Relaxed structures from a DFT study of the reaction Ti-O + H2O → Ti-OH + H-O of one molecule with one Ti-O bond in amorphous TiO2

They can include metastable forms, forms that only their symmetry keeps from distorting, and reference structures, such as a clean host or a free molecule. Many lattices were held, and may come from another functional. Learned potentials proposed many of the starting structures, and made any amorphous part.

A cell of the film with the gas or its products, at a minimum along the reaction's path (2 H, 73 O and 36 Ti atoms), relaxed in r2SCAN+rVV10:
111
Lattice="10.7919 -0.0655 -0.2693 -0.0672 10.9667 -0.2822 -0.2748 -0.2858 10.7165" pbc="T T T"
O 10.598 1.455 -0.166
O 9.564 9.551 -0.228
O 1.056 6.507 -0.056
O 6.971 10.38 -0.069
Ti 3.097 10.03 -0.007
O 8.192 5.261 0.06
O 1.446 10.615 0.084
O 2.609 2.554 0.193
Ti 6.454 6.612 0.215
Ti 7.073 3.315 0.301
Ti 4.07 3.663 0.444
O 5.808 4.85 0.49
Ti 10.582 10.785 0.575
O 4.13 0.558 0.741
Ti 0.977 2.912 0.761
O 6.572 1.627 1.095
O 5.4 7.789 1.056
O 3.113 6.576 1.249
O 10.235 5.958 1.281
O 3.213 9.347 1.71
O 9.126 0.711 1.766
O 7.635 6.952 1.809
O 8.008 3.508 1.893
O 1.741 4.383 1.887
Ti 1.413 6.308 1.905
Ti 8.693 5.32 1.981
Ti 7.332 0.051 2.057
O 4.489 3.556 2.263
O 0.52 2.32 2.524
O 0.391 10.207 2.525
O 5.758 10.215 2.491
Ti 4.904 8.679 2.562
Ti 9.15 2.197 3.019
O 1.407 7.824 2.968
O 8.249 9.615 2.971
O 9.925 4.014 3.091
Ti 2.149 9.65 3.317
O 7.42 1.386 3.401
Ti 1.147 3.802 3.589
Ti 7.832 7.743 3.592
Ti 9.973 9.945 3.748
O 8.426 5.884 3.809
O 9.841 8.048 3.831
O 0.96 5.674 3.863
O 5.937 7.685 3.88
Ti 4.507 3.846 4.003
O 3.935 5.655 4.149
O 3.656 8.655 4.073
O 2.87 0.309 4.188
O 10.112 0.959 4.158
O 2.716 3.161 4.463
O 4.977 2.066 4.735
Ti 0.694 7.375 4.756
O 8.665 2.783 4.907
O 6.115 4.324 4.938
Ti 9.541 4.732 4.885
O 1.008 9.46 4.853
Ti 6.792 1.752 5.141
Ti 4.147 7.116 5.12
Ti 3.098 1.499 5.468
O 0.317 3.592 5.505
O 7.925 8.188 5.5
O 10.354 6.271 5.662
O 2.355 7.194 5.712
O 9.661 10.298 5.71
Ti 10.423 1.929 5.76
O 7.026 0.123 5.853
O 1.334 1.132 6.283
O 8.428 4.934 6.269
Ti 7.972 9.738 6.454
Ti 6.576 4.671 6.661
O 4.867 5.884 6.688
O 4.179 0.793 6.822
O 6.645 2.647 6.842
O 4.295 8.231 6.945
Ti 0.728 10.296 6.886
Ti 9.05 6.846 7.028
O 0.55 8.38 7.182
O 3.61 3.234 7.296
O 9.669 2.19 7.404
O 7.136 6.449 7.373
O 2.54 9.888 7.358
Ti 4.528 10.141 7.546
Ti 2.251 7.955 7.559
O 6.345 9.189 7.712
O 8.792 8.528 7.804
Ti 5.175 2.304 7.949
H 9.099 3.861 7.872
Ti 5.708 7.366 8.028
Ti 3.862 4.888 8.072
O 2.427 6.115 8.099
O 5.65 4.166 8.357
O 8.259 -0.144 8.535
O 9.872 6.298 8.481
O 0.097 0.099 8.556
O 5.71 0.617 8.598
O 8.548 4.262 8.573
Ti 9.414 1.157 8.892
H 8.182 3.442 9.053
O 4.764 6.472 9.338
O 4.291 9.803 9.305
Ti 7.844 9.178 9.379
O 2.433 8.166 9.549
O 7.011 7.539 9.668
O 7.877 2.266 9.793
O 3.158 4.553 9.882
O 4.943 2.376 10.042
Ti 9.727 5.263 10.006
Ti 2.511 6.399 10.162
O -0.184 3.772 10.348
Ti 5.341 0.401 10.468

A cell of the film with the gas or its products, at a minimum along the reaction's path (2 H, 73 O and 36 Ti atoms), relaxed in r2SCAN+rVV10:
111
Lattice="10.7919 -0.0655 -0.2693 -0.0672 10.9667 -0.2822 -0.2748 -0.2858 10.7165" pbc="T T T"
O 9.574 9.641 -0.279
O 10.72 1.497 -0.184
O 6.975 10.431 -0.123
O 8.415 5.613 -0.017
O 1.196 6.654 0.044
Ti 3.099 10.026 -0.003
O 1.439 10.57 0.076
O 2.681 2.689 0.312
O 6.027 4.912 0.251
Ti 6.53 6.8 0.274
Ti 4.232 3.697 0.385
Ti 10.604 10.823 0.588
O 4.063 0.58 0.7
Ti 1.009 2.985 0.804
O 5.452 7.951 1.091
O 6.376 1.569 1.209
O 3.258 6.534 1.282
O 8.284 3.592 1.41
O 10.344 6.089 1.437
O 9.118 0.729 1.743
O 3.223 9.361 1.734
O 1.704 4.452 1.945
O 7.626 6.944 1.87
Ti 7.249 0.208 1.976
Ti 8.786 5.346 1.996
Ti 1.538 6.365 1.999
O 4.637 3.737 2.214
O 0.523 2.355 2.516
O 0.384 10.179 2.508
Ti 4.936 8.795 2.633
O 5.772 10.318 2.58
Ti 9.208 2.185 2.994
O 8.242 9.593 3.044
O 9.885 4.019 3.137
O 1.497 7.831 3.09
Ti 2.179 9.664 3.341
O 7.47 1.536 3.386
Ti 1.143 3.868 3.644
Ti 7.861 7.764 3.658
Ti 9.952 9.944 3.712
O 8.423 5.853 3.829
O 5.934 7.725 3.929
O 9.874 8.04 3.855
Ti 4.574 3.876 3.973
O 0.999 5.694 3.963
O 10.131 0.977 4.138
O 3.973 5.688 4.127
O 3.692 8.751 4.137
O 2.831 0.37 4.164
O 2.748 3.204 4.396
O 4.971 2.05 4.679
Ti 9.482 4.703 4.946
Ti 0.689 7.406 4.903
O 1.011 9.511 4.86
O 8.703 2.767 4.996
O 6.114 4.298 5.012
Ti 6.771 1.734 5.13
Ti 4.223 7.123 5.106
Ti 3.071 1.562 5.439
O 0.326 3.596 5.535
O 7.955 8.094 5.544
O 10.306 6.244 5.705
O 2.42 7.192 5.715
O 9.65 10.295 5.692
O 7.03 0.086 5.808
Ti 10.394 1.956 5.78
O 1.323 1.127 6.266
O 8.392 4.894 6.351
Ti 8.006 9.729 6.433
O 4.798 5.891 6.698
O 4.138 0.788 6.81
O 6.519 2.566 6.848
Ti 6.55 4.623 6.791
Ti 0.809 10.279 6.787
O 4.292 8.241 6.975
O 0.582 8.333 7.037
O 3.404 3.183 7.124
Ti 8.968 6.778 7.05
O 2.544 9.881 7.332
O 7.065 6.417 7.436
O 9.736 2.227 7.489
Ti 2.275 7.928 7.545
Ti 4.565 10.141 7.543
O 6.353 9.182 7.693
O 8.8 8.453 7.821
Ti 5.022 2.238 7.88
Ti 3.67 4.808 7.903
O 2.335 6.117 8.132
Ti 5.658 7.382 8.068
H 8.516 3.533 8.195
O 5.367 4.13 8.291
O 8.333 -0.189 8.415
O 0.18 0.014 8.538
O 9.816 6.105 8.469
O 5.765 0.623 8.552
O 7.773 4.036 8.582
Ti 9.609 1.054 8.854
H 7.289 1.457 9.154
Ti 7.849 9.25 9.339
O 4.292 9.846 9.283
O 4.703 6.605 9.422
O 2.476 8.177 9.533
O 6.99 7.616 9.678
O 7.901 1.856 9.812
O 3.207 4.567 9.839
O 4.896 2.345 9.912
Ti 10.048 5.489 10.145
Ti 2.756 6.437 10.193
Ti 7.263 3.646 10.408
O -0.243 3.854 10.4
Ti 5.316 0.468 10.477

A cell of the film after the reaction (2 H, 73 O and 36 Ti atoms), relaxed in r2SCAN+rVV10:
111
Lattice="10.7919 -0.0655 -0.2693 -0.0672 10.9667 -0.2822 -0.2748 -0.2858 10.7165" pbc="T T T"
O 9.577 9.656 -0.305
O 10.771 1.477 -0.222
O 6.986 10.407 -0.117
O 8.381 5.577 -0.037
O 1.167 6.649 0.026
Ti 3.122 10.019 -0.017
O 1.452 10.546 0.062
H 8.498 1.781 0.213
O 2.716 2.698 0.281
O 5.966 4.978 0.272
Ti 6.496 6.83 0.26
Ti 4.265 3.713 0.373
O 4.08 0.589 0.635
Ti 10.626 10.825 0.56
Ti 1.036 2.972 0.772
O 5.425 7.996 1.064
O 6.381 1.517 1.234
O 3.23 6.554 1.267
O 10.313 6.064 1.417
O 8.145 3.621 1.473
O 9.086 0.791 1.655
O 3.209 9.385 1.736
O 1.706 4.45 1.933
O 7.605 6.959 1.852
Ti 7.233 0.143 2.001
Ti 8.732 5.343 1.986
Ti 1.507 6.364 1.982
O 4.626 3.727 2.203
O 0.511 2.361 2.488
O 0.361 10.196 2.499
Ti 4.905 8.783 2.635
O 5.741 10.308 2.617
Ti 9.178 2.194 2.978
O 8.236 9.604 3.008
O 9.859 4.018 3.116
O 1.463 7.834 3.068
Ti 2.156 9.669 3.335
O 7.47 1.481 3.392
Ti 1.12 3.861 3.617
Ti 7.84 7.759 3.646
Ti 9.941 9.938 3.716
O 8.386 5.854 3.823
O 9.841 8.035 3.846
O 0.964 5.693 3.943
O 5.902 7.706 3.914
Ti 4.539 3.875 3.959
O 10.11 0.981 4.1
O 3.929 5.684 4.109
O 3.658 8.743 4.133
O 2.799 0.369 4.172
O 2.717 3.204 4.392
O 4.943 2.049 4.648
Ti 9.452 4.694 4.933
Ti 0.667 7.392 4.884
O 0.98 9.503 4.854
O 8.67 2.766 4.969
O 6.08 4.318 4.983
Ti 6.727 1.706 5.101
Ti 4.192 7.113 5.095
Ti 3.039 1.564 5.449
O 0.29 3.585 5.518
O 7.917 8.102 5.525
O 10.275 6.237 5.697
O 2.385 7.187 5.704
O 9.616 10.311 5.675
O 6.98 0.063 5.795
Ti 10.357 1.943 5.753
O 1.286 1.128 6.262
O 8.373 4.865 6.355
Ti 7.959 9.73 6.423
O 4.774 5.896 6.677
O 4.118 0.794 6.794
O 6.481 2.567 6.798
Ti 6.519 4.618 6.754
Ti 0.769 10.276 6.793
Ti 8.944 6.763 7.048
O 4.261 8.239 6.956
O 0.557 8.335 7.04
O 3.393 3.173 7.127
O 2.515 9.89 7.345
O 7.047 6.394 7.433
O 9.679 2.218 7.464
Ti 2.252 7.929 7.537
Ti 4.531 10.137 7.534
O 6.337 9.175 7.659
O 8.789 8.449 7.801
Ti 5.039 2.236 7.881
Ti 3.645 4.803 7.894
Ti 5.635 7.381 8.046
O 2.309 6.116 8.116
H 8.514 3.473 8.203
O 5.352 4.148 8.269
O 8.283 -0.18 8.411
O 0.125 0.014 8.526
O 5.709 0.612 8.537
O 9.763 6.071 8.468
O 7.718 3.888 8.594
Ti 9.545 1.065 8.834
Ti 7.852 9.24 9.316
O 4.319 9.798 9.278
O 4.68 6.623 9.402
O 2.458 8.174 9.523
O 6.98 7.615 9.652
O 3.2 4.568 9.819
O 8.039 1.882 10.046
O 5.046 2.399 9.954
Ti 10.026 5.46 10.147
Ti 2.727 6.433 10.177
Ti 7.181 3.64 10.39
O -0.223 3.84 10.385
Ti 5.366 0.453 10.451

A cell of the film after the reaction (2 H, 73 O and 36 Ti atoms), relaxed in r2SCAN+rVV10:
111
Lattice="10.6624 0.0997 0.0212 0.0999 10.5433 0.1123 0.0217 0.1179 11.0755" pbc="T T T"
O 4.378 5.905 0.096
O 7.972 9.878 0.233
O 6.522 1.915 0.317
Ti 7.011 3.627 0.309
O 0.32 8.923 0.286
O 7.434 5.72 0.363
O 3.049 9.078 0.408
Ti 9.139 6.362 0.61
O 9.758 1.144 0.861
Ti 4.925 8.825 0.889
O 10.293 5.024 1.051
Ti 9.817 2.941 1.168
Ti 9.472 9.915 1.164
O 5.592 3.948 1.626
Ti 1.636 8.541 1.574
Ti 1.473 4.923 1.686
O 9.143 7.866 1.684
O 1.488 6.806 1.788
O 0.954 3.038 1.872
O 8.095 3.606 1.905
Ti 4.703 5.613 1.915
O 5.864 9.919 1.964
O 4.386 7.538 2.276
O 3.244 4.935 2.622
O 0.337 9.2 2.821
O 8.708 10.057 2.874
O 2.717 9.428 2.951
O 9.708 2.263 3.242
Ti 6.586 3.554 3.219
O 6.199 5.722 3.267
Ti 5.78 0.211 3.436
O 6.921 1.763 3.356
O 0.837 4.803 3.528
O 9.126 6.173 3.521
Ti 9.427 8.157 3.518
O 4.23 1.036 3.668
O 1.677 1.367 3.791
Ti 0.62 2.876 3.767
Ti 3.75 8.188 3.983
Ti 8.709 0.817 4.091
Ti 1.341 10.111 4.294
O 4.914 3.506 4.357
O 7.804 8.032 4.366
Ti 7.44 6.132 4.542
O 5.181 9.112 4.492
O 7.609 4.163 4.664
O 7.263 10.376 4.844
Ti 10.42 5.682 4.865
O 3.904 6.568 4.911
O 10.623 7.591 4.939
O 10.256 10.49 4.953
Ti 3.362 1.684 5.142
Ti 3.833 4.676 5.119
O 2.223 8.664 5.171
O 10.473 3.757 5.45
O 2.474 3.387 5.524
O 8.696 1.957 5.778
O 6.347 6.902 5.926
Ti 6.757 8.828 5.853
O 2.061 0.516 5.955
O 1.246 5.654 6.082
O 8.85 5.738 6.087
H 6.96 1.267 6.209
H 9.44 1.621 6.345
O 4.57 1.324 6.373
Ti 8.491 3.878 6.358
Ti 1.315 7.548 6.476
O 4.62 4.856 6.755
O 6.874 0.603 6.906
Ti 4.687 6.933 6.993
O 8.258 8.811 6.977
Ti 1.056 3.97 7.12
O 5.289 8.852 7.083
O 2.933 7.198 7.241
O 7.052 3.664 7.34
O 1.114 9.123 7.6
Ti 1.377 0.378 7.681
Ti 5.176 0.209 7.813
O 10.114 1.004 7.798
O 10.626 7.193 7.835
O 9.852 3.758 7.852
O 1.682 2.389 8.026
Ti 8.498 10.532 8.135
Ti 5.425 3.585 8.339
Ti 8.925 7.564 8.283
O 3.446 10.621 8.416
O 1.588 4.879 8.544
O 7.394 6.683 8.717
O 5.46 1.849 8.812
O 4.737 6.535 8.807
O 6.782 9.98 8.936
O 3.758 4.037 9.129
O 9.433 9.237 9.071
Ti 9.686 2.535 9.226
O 8.186 1.344 9.312
Ti 0.614 8.468 9.467
Ti 3.097 5.86 9.702
O 1.366 10.342 9.664
Ti 2.156 3.199 9.789
O 6.206 4.413 9.783
O 1.991 7.332 9.807
Ti 6.226 6.434 10.063
O 9.743 7.106 10.126
O 0.387 2.749 10.345
Ti 3.151 10.674 10.265
Ti 6.704 0.543 10.402
O 8.747 3.468 10.585
O 4.993 10.405 10.631
O 2.913 1.825 10.68
O 2.196 4.717 11.025
O 6.081 8.014 10.977

A cell of the film with the gas or its products, at a minimum along the reaction's path (2 H, 73 O and 36 Ti atoms), relaxed in r2SCAN+rVV10:
111
Lattice="10.4854 0.1051 0.0141 0.1136 10.9797 0.2415 0.0164 0.2388 10.7109" pbc="T T T"
Ti 5.473 0.297 0.14
Ti 2.973 2.463 0.087
O 7.141 3.535 0.128
O 10.33 3.506 0.167
O 5.948 7.718 0.279
O 0.376 7.029 0.575
O 4.699 3.181 0.66
O 2.323 4.022 0.892
Ti 2.494 10.587 0.855
O 3.719 0.9 0.971
Ti 7.437 8.912 0.963
Ti 3.934 4.959 1.199
O 3.564 6.737 1.225
O 6.523 1.24 1.304
Ti 9.927 10.832 1.307
O 9.588 1.499 1.616
Ti 4.658 8.129 1.644
O 5.745 9.842 1.79
Ti 6.587 3.222 1.867
O 10.468 5.2 1.989
O 8.254 10.305 1.966
Ti 9.892 3.289 2.082
O 8.217 7.617 2.149
O 3.057 9.17 2.134
O 5.556 4.8 2.307
Ti 10.162 7.017 2.393
O 10.544 9.037 2.456
O 1.341 10.994 2.465
O 8.204 3.652 2.602
Ti 6.61 0.244 3.013
O 5.583 7.362 2.987
O 0.678 2.658 3.271
O 3.193 4.978 3.304
O 6.124 2.171 3.383
O 1.374 7.112 3.441
Ti 1.642 9.181 3.458
H 9.708 9.197 3.543
Ti 1.89 1.365 3.702
O 3.453 2.193 3.739
Ti 5.004 5.723 3.887
O 9.21 6.498 3.973
Ti 7.504 7.611 4.035
O 8.053 0.542 4.133
O 6.721 9.322 4.13
O 9.05 9.229 4.331
H 8.664 10.194 4.297
O 5.232 0.225 4.479
Ti 2.144 5.816 4.506
O 2.536 10.539 4.552
Ti 4.945 2.167 4.819
O 6.576 6.059 4.821
O 3.765 6.791 4.857
O 0.506 4.876 4.951
O 5.111 4.127 5.155
O 0.869 8.976 5.247
O 1.474 1.46 5.536
O 9.429 2.53 5.802
Ti 9.396 6.018 5.781
Ti 6.086 9.866 5.837
O 6.726 1.908 5.917
O 8.204 7.58 5.863
Ti 8.453 1.04 5.957
Ti 0.52 3.326 6.107
O 5.28 8.364 6.062
Ti 1.628 10.525 6.229
Ti 9.603 8.935 6.284
O 2.342 3.623 6.407
O 10.205 10.871 6.389
Ti 6.147 4.919 6.498
O 4.331 1.858 6.63
O 2.323 6.268 6.639
O 7.835 9.96 6.586
O 8.025 5.051 6.689
O 10.365 7.249 6.724
Ti 3.816 7.458 6.761
O 2.89 9.1 6.885
O 10.337 4.846 7.289
O 5.157 6.12 7.374
Ti 2.669 2.226 7.505
Ti 6.039 1.598 7.637
O 2.418 0.244 7.657
O 5.407 10.627 7.693
O 6.048 3.562 7.836
O 7.749 0.814 7.866
O 0.759 2.337 7.985
Ti 1.093 6.17 8.008
O 9.648 9.231 8.241
Ti 3.851 9.922 8.399
Ti 8.691 4.888 8.527
O 4.272 8.05 8.615
O 6.989 8.297 8.556
Ti 7.921 9.871 8.704
O 1.366 7.838 8.792
O 8.841 3.177 8.852
O 3.341 2.967 9.047
O 7.033 5.582 9.101
Ti 5.827 7.081 9.237
O 1.843 5.32 9.408
O 9.863 6.026 9.432
O 5.61 1.809 9.5
Ti 10.284 2.241 9.586
Ti 5.777 3.955 9.737
Ti 0.178 8.581 9.883
O 9.527 0.67 9.981
O 4.803 5.542 10.186
O 6.833 10.418 10.21
O 3.861 10.268 10.254
O 8.837 9.044 10.497
O 1.541 1.521 10.572
Ti 0.634 5.371 10.788
O 1.019 9.926 10.782

A cell of the film with the gas or its products, at a minimum along the reaction's path (2 H, 73 O and 36 Ti atoms), relaxed in r2SCAN+rVV10:
111
Lattice="10.4854 0.1051 0.0141 0.1136 10.9797 0.2415 0.0164 0.2388 10.7109" pbc="T T T"
O 10.321 3.496 0.15
O 7.129 3.582 0.123
Ti 5.462 0.364 0.196
O 5.945 7.731 0.302
O 0.351 7.037 0.562
O 4.688 3.205 0.652
Ti 2.496 10.645 0.724
O 2.304 4.048 0.869
O 3.708 0.945 0.958
Ti 7.425 8.935 1.032
Ti 3.917 4.976 1.212
O 6.553 1.274 1.322
O 3.575 6.75 1.264
Ti 9.924 10.828 1.326
O 9.578 1.5 1.634
Ti 4.693 8.136 1.656
O 5.741 9.865 1.823
Ti 6.598 3.252 1.874
O 10.409 5.224 1.953
O 3.084 9.204 2.001
O 8.25 10.32 2.033
Ti 9.889 3.304 2.066
O 8.209 7.634 2.179
O 5.549 4.817 2.307
O 0.097 8.958 2.334
Ti 10.135 7.077 2.396
O 1.354 11.038 2.365
O 8.202 3.672 2.604
Ti 6.703 0.26 3.043
O 5.6 7.389 3.03
O 0.7 2.695 3.225
Ti 1.684 9.246 3.242
O 3.179 4.96 3.278
O 1.349 7.064 3.336
O 6.163 2.197 3.404
Ti 1.904 1.391 3.664
O 3.471 2.213 3.733
Ti 4.987 5.73 3.884
O 9.162 6.43 3.991
O 8.122 0.563 4.149
Ti 7.518 7.596 4.078
O 6.827 9.343 4.166
H 8.999 9.878 4.159
O 5.243 0.228 4.449
Ti 2.105 5.815 4.447
O 9.189 8.969 4.478
O 2.528 10.58 4.467
H 0.116 8.759 4.708
Ti 4.957 2.18 4.806
O 6.552 6.019 4.815
O 3.719 6.771 4.838
O 0.491 4.86 4.95
O 1.075 8.854 5.056
O 5.081 4.125 5.167
O 1.431 1.444 5.483
O 9.441 2.481 5.812
Ti 9.369 5.974 5.776
Ti 6.029 9.876 5.811
Ti 8.457 1.01 5.934
O 6.741 1.881 5.925
O 8.059 7.482 5.963
O 5.186 8.393 5.982
Ti 0.52 3.31 6.11
Ti 1.617 10.508 6.159
O 10.218 10.702 6.312
O 2.34 3.601 6.373
Ti 6.125 4.93 6.492
Ti 9.307 8.866 6.474
O 4.338 1.867 6.624
O 2.279 6.271 6.631
O 8.013 4.967 6.661
O 10.308 7.271 6.693
Ti 3.763 7.45 6.739
O 7.742 9.947 6.656
O 2.836 9.102 6.862
O 10.317 4.847 7.283
O 5.133 6.154 7.351
Ti 2.678 2.234 7.498
O 2.403 0.263 7.585
Ti 6.031 1.61 7.64
O 5.385 10.638 7.676
O 6.029 3.567 7.831
O 7.74 0.811 7.897
O 0.757 2.349 7.956
Ti 1.049 6.188 7.999
O 9.572 9.248 8.325
Ti 3.826 9.938 8.352
Ti 8.66 4.872 8.509
O 4.239 8.065 8.589
O 6.955 8.339 8.608
O 8.818 3.164 8.838
O 1.309 7.86 8.768
Ti 7.864 9.942 8.814
O 3.363 3.022 9.017
O 7.003 5.6 9.052
Ti 5.797 7.1 9.22
O 1.809 5.348 9.394
O 9.818 6.022 9.422
O 5.614 1.824 9.511
Ti 10.274 2.251 9.568
Ti 5.762 3.983 9.731
Ti 0.157 8.593 9.903
O 9.515 0.695 9.996
O 4.793 5.572 10.19
O 3.859 10.342 10.182
O 6.801 10.447 10.273
O 1.565 1.55 10.477
O 8.831 9.123 10.573
O 1.027 9.961 10.705
Ti 2.993 2.753 10.765
Ti 0.59 5.384 10.778

A cell of the film after the reaction (2 H, 73 O and 36 Ti atoms), relaxed in r2SCAN+rVV10:
111
Lattice="10.4854 0.1051 0.0141 0.1136 10.9797 0.2415 0.0164 0.2388 10.7109" pbc="T T T"
Ti 5.468 0.304 0.14
Ti 2.978 2.481 0.064
O 7.117 3.535 0.099
O 10.321 3.51 0.176
O 5.955 7.708 0.283
O 0.338 7.031 0.558
O 4.691 3.183 0.65
Ti 2.482 10.619 0.81
O 3.721 0.91 0.942
O 2.312 4.032 0.863
Ti 7.434 8.923 0.955
Ti 3.922 4.976 1.176
O 3.561 6.753 1.219
O 6.54 1.238 1.289
Ti 9.931 10.852 1.309
O 9.584 1.518 1.621
Ti 4.666 8.139 1.647
Ti 6.573 3.218 1.837
O 5.74 9.835 1.782
O 10.467 5.225 1.988
O 8.26 10.3 1.976
Ti 9.883 3.321 2.092
O 8.226 7.613 2.124
O 3.022 9.171 2.131
O 5.551 4.809 2.271
O 0.108 8.937 2.292
Ti 10.103 7.087 2.398
O 1.337 11.029 2.396
O 8.187 3.659 2.578
Ti 6.679 0.243 3.007
O 5.575 7.379 3.001
O 0.639 2.657 3.321
O 3.169 4.961 3.251
Ti 1.585 9.151 3.335
O 6.103 2.173 3.361
O 1.339 7.147 3.484
Ti 1.834 1.347 3.714
O 3.417 2.125 3.719
Ti 5.01 5.702 3.862
O 9.153 6.397 3.958
Ti 7.533 7.604 4.043
H 8.966 9.866 4.012
O 8.093 0.59 4.091
O 6.808 9.344 4.117
O 9.183 8.976 4.352
O 5.23 0.195 4.453
Ti 2.13 5.779 4.466
O 2.306 10.496 4.557
Ti 4.93 2.134 4.788
O 6.559 5.993 4.797
O 0.496 4.868 4.947
O 3.761 6.715 4.858
O 5.066 4.086 5.132
O 0.928 8.771 5.515
O 1.514 1.479 5.596
O 9.435 2.511 5.794
Ti 9.334 5.941 5.761
Ti 6.08 9.849 5.796
Ti 8.448 1.022 5.886
O 6.712 1.886 5.891
O 8.096 7.507 5.874
H 1.389 8.004 5.912
O 5.277 8.329 5.982
Ti 0.522 3.308 6.096
Ti 9.466 8.877 6.271
Ti 1.598 10.551 6.328
O 10.205 10.827 6.267
O 2.345 3.689 6.427
Ti 6.11 4.88 6.463
O 4.313 1.837 6.612
O 2.206 6.438 6.565
O 7.81 9.953 6.571
O 7.991 4.964 6.665
O 10.183 7.183 6.811
Ti 3.852 7.449 6.751
O 2.958 9.142 6.872
O 10.309 4.804 7.274
O 5.121 6.09 7.352
Ti 2.68 2.261 7.485
Ti 6.044 1.576 7.619
O 2.402 0.251 7.7
O 5.419 10.612 7.673
O 7.75 0.807 7.847
O 6.025 3.541 7.816
O 0.763 2.347 7.984
Ti 1.04 6.154 8.004
O 9.644 9.3 8.239
Ti 3.87 9.927 8.401
Ti 8.673 4.865 8.511
O 4.287 8.046 8.598
O 6.997 8.294 8.553
O 1.324 7.838 8.749
Ti 7.921 9.892 8.709
O 8.825 3.161 8.854
O 3.364 3.002 9.03
O 7.015 5.573 9.071
Ti 5.841 7.084 9.235
O 1.827 5.337 9.389
O 9.848 5.994 9.422
O 5.599 1.793 9.482
Ti 10.283 2.254 9.585
Ti 5.749 3.952 9.71
Ti 0.167 8.601 9.863
O 9.528 0.683 9.987
O 4.79 5.546 10.167
O 6.831 10.419 10.213
O 3.887 10.256 10.258
O 1.552 1.535 10.531
O 8.832 9.059 10.489
O 1.053 9.947 10.698
Ti 0.618 5.382 10.797

A cell of the film with the gas or its products, at a minimum along the reaction's path (2 H, 73 O and 36 Ti atoms), relaxed in r2SCAN+rVV10:
111
Lattice="10.6624 0.0997 0.0212 0.0999 10.5433 0.1123 0.0217 0.1179 11.0755" pbc="T T T"
O 6.463 1.768 0.047
O 8.073 9.95 0.146
Ti 6.929 3.498 0.169
O 7.404 5.669 0.37
O 0.244 9.083 0.441
O 3.102 9.151 0.513
Ti 9.056 6.385 0.714
Ti 5.032 8.7 0.78
O 10.254 5.032 1.099
O 9.674 1.181 1.212
Ti 9.792 3.008 1.279
Ti 9.372 9.961 1.38
O 5.497 3.834 1.501
Ti 1.593 8.579 1.62
Ti 1.432 4.941 1.747
O 7.955 3.601 1.817
Ti 4.696 5.544 1.79
O 1.459 6.836 1.837
O 9.013 7.923 1.764
O 1.003 2.985 1.945
O 6.147 9.492 1.914
O 4.398 7.461 2.229
O 3.273 4.945 2.697
O 0.284 9.141 3.009
O 2.736 9.373 2.998
O 4.777 0.843 3.142
Ti 6.586 3.501 3.077
O 6.158 5.579 3.193
O 8.561 10.1 3.188
O 7.104 1.686 3.324
O 9.596 2.869 3.291
O 2.225 1.269 3.529
O 9.122 6.117 3.501
Ti 6.379 10.399 3.489
O 0.846 4.764 3.568
Ti 9.388 8.056 3.609
Ti 0.808 2.692 3.824
Ti 3.764 8.088 3.925
Ti 8.819 1.333 4.12
O 10.657 0.994 4.159
O 4.876 3.317 4.186
Ti 1.509 10.185 4.295
Ti 3.836 1.728 4.375
O 5.249 8.934 4.366
Ti 7.432 5.973 4.536
O 7.758 7.918 4.454
O 7.482 4.039 4.635
Ti 3.678 4.584 4.846
Ti 10.424 5.545 4.918
O 2.473 3.244 5.013
O 3.739 6.514 4.965
O 10.523 7.524 5.085
O 2.201 8.567 5.227
O 7.121 10.263 5.328
O 10.53 3.662 5.57
H 8.549 9.971 5.588
O 4.498 0.869 5.813
O 8.498 1.846 5.848
O 1.723 0.424 5.912
O 6.235 6.627 5.908
Ti 6.61 8.563 5.937
O 8.796 5.559 5.975
H 9.768 9.015 5.997
O 9.527 9.969 5.96
O 1.233 5.566 6.147
Ti 8.425 3.68 6.341
O 4.4 4.667 6.559
Ti 1.333 7.502 6.567
Ti 4.547 6.785 6.868
O 5.032 8.628 6.975
O 7.966 8.552 7.187
O 6.978 3.797 7.316
Ti 0.88 3.984 7.285
Ti 4.946 0.32 7.455
Ti 1.412 0.433 7.636
O 2.801 6.897 7.577
O 1.179 9.06 7.709
O 10.511 7.179 7.814
O 10.239 1.035 7.922
O 9.745 3.768 7.945
Ti 8.696 10.547 7.863
O 1.699 2.468 8.014
Ti 5.272 3.786 8.119
O 5.119 2.028 8.169
O 6.727 10.41 8.311
O 3.428 10.617 8.367
Ti 8.894 7.51 8.46
O 4.849 6.284 8.63
O 1.41 4.918 8.74
O 7.527 6.369 8.741
O 9.423 9.349 8.986
O 8.188 1.349 9.098
O 3.645 4.122 9.12
Ti 9.706 2.479 9.256
Ti 3.021 5.936 9.484
Ti 0.62 8.584 9.572
O 1.444 10.331 9.746
O 6.122 4.317 9.76
Ti 2.135 3.255 9.927
Ti 6.243 6.312 9.993
O 1.896 7.402 9.975
Ti 6.784 0.439 10.14
O 9.676 7.25 10.275
Ti 3.211 10.667 10.292
O 0.4 2.644 10.422
O 5.095 10.303 10.502
O 8.736 3.361 10.636
O 3.018 1.831 10.655
O 6.168 8.001 10.708
O 2.199 4.73 11.122
O 4.393 6.103 11.076
